FrCsAgTlCl6 (F-43m)

FrCsAgTlCl6 was modelled from Fr2AgInCl6 (Fm-3m; itself a constructed crystal) by replacing 50% of the Fr by Cs in an ordered pattern, then replacing In by Tl.

How was it computed?
Structure relaxed by r2SCAN in our DFT code. Also run on that structure: the hybrid HSE06 (our DFT code). Relaxed separately: PBEsol (VASP) and r2SCAN+rVV10+SOC (our DFT code).

Computing times, on virtual CPUs of a shared AMD EPYC server
Method | k-points | One run
r2SCAN (our DFT code) | 4×4×4 | 42 s on 1 CPU
PBEsol (VASP) | 4×4×4 | not given
r2SCAN+rVV10+SOC (our DFT code) | 4×4×4 | 47 s on 2 CPUs
rMGGAC (VASP) | 4×4×4 | not given
HSE06 (our DFT code) | 2×2×2 | 52 s on 1 CPU
N12-SX (VASP) | 2×2×2 | not given
One run is the wall time to compute the 10-atom cell from scratch, at fixed geometry with those k-points, plus any analysis of its bands, orbitals and charges, which differs between methods.

Where are the atoms?
{"space_group": "F-43m (No. 216)", "abc_angstrom": [10.632, 10.632, 10.632], "angles": [90, 90, 90], "sites": [["Cl", "24f", 0, 0, 0.2527], ["Ag", "4a", 0, 0, 0], ["Tl", "4b", 0, 0, 0.5], ["Cs", "4d", 0.25, 0.25, 0.75], ["Fr", "4c", 0.25, 0.25, 0.25]]}

Tl has 6 Cl at 2.63 Å; Ag has 6 Cl at 2.69 Å.

What is known of its stability?
At 0 K, PBEsol finds no imaginary vibration at the zone centre.

What does the calculation predict?
Property | Method and value
Band gap (eV) | r2SCAN gives 0.08, HSE06 gives 0.78, PBEsol gives 0.00, r2SCAN+rVV10+SOC gives 0.00
Formation energy (eV/atom) | r2SCAN gives −1.479, PBEsol gives −1.264, r2SCAN+rVV10+SOC gives −1.534
Volume per atom (Å³) | r2SCAN gives 30.05, PBEsol gives 28.85, r2SCAN+rVV10+SOC gives 29.21
Bulk modulus (GPa) | PBEsol gives 33
Shear modulus (GPa) | PBEsol gives 11
Debye temperature from elasticity (K) | PBEsol gives 164
Highest TO phonon at Γ (cm⁻¹) | PBEsol gives 225

The r2SCAN gap is so narrow that the bands may be crossed or inverted.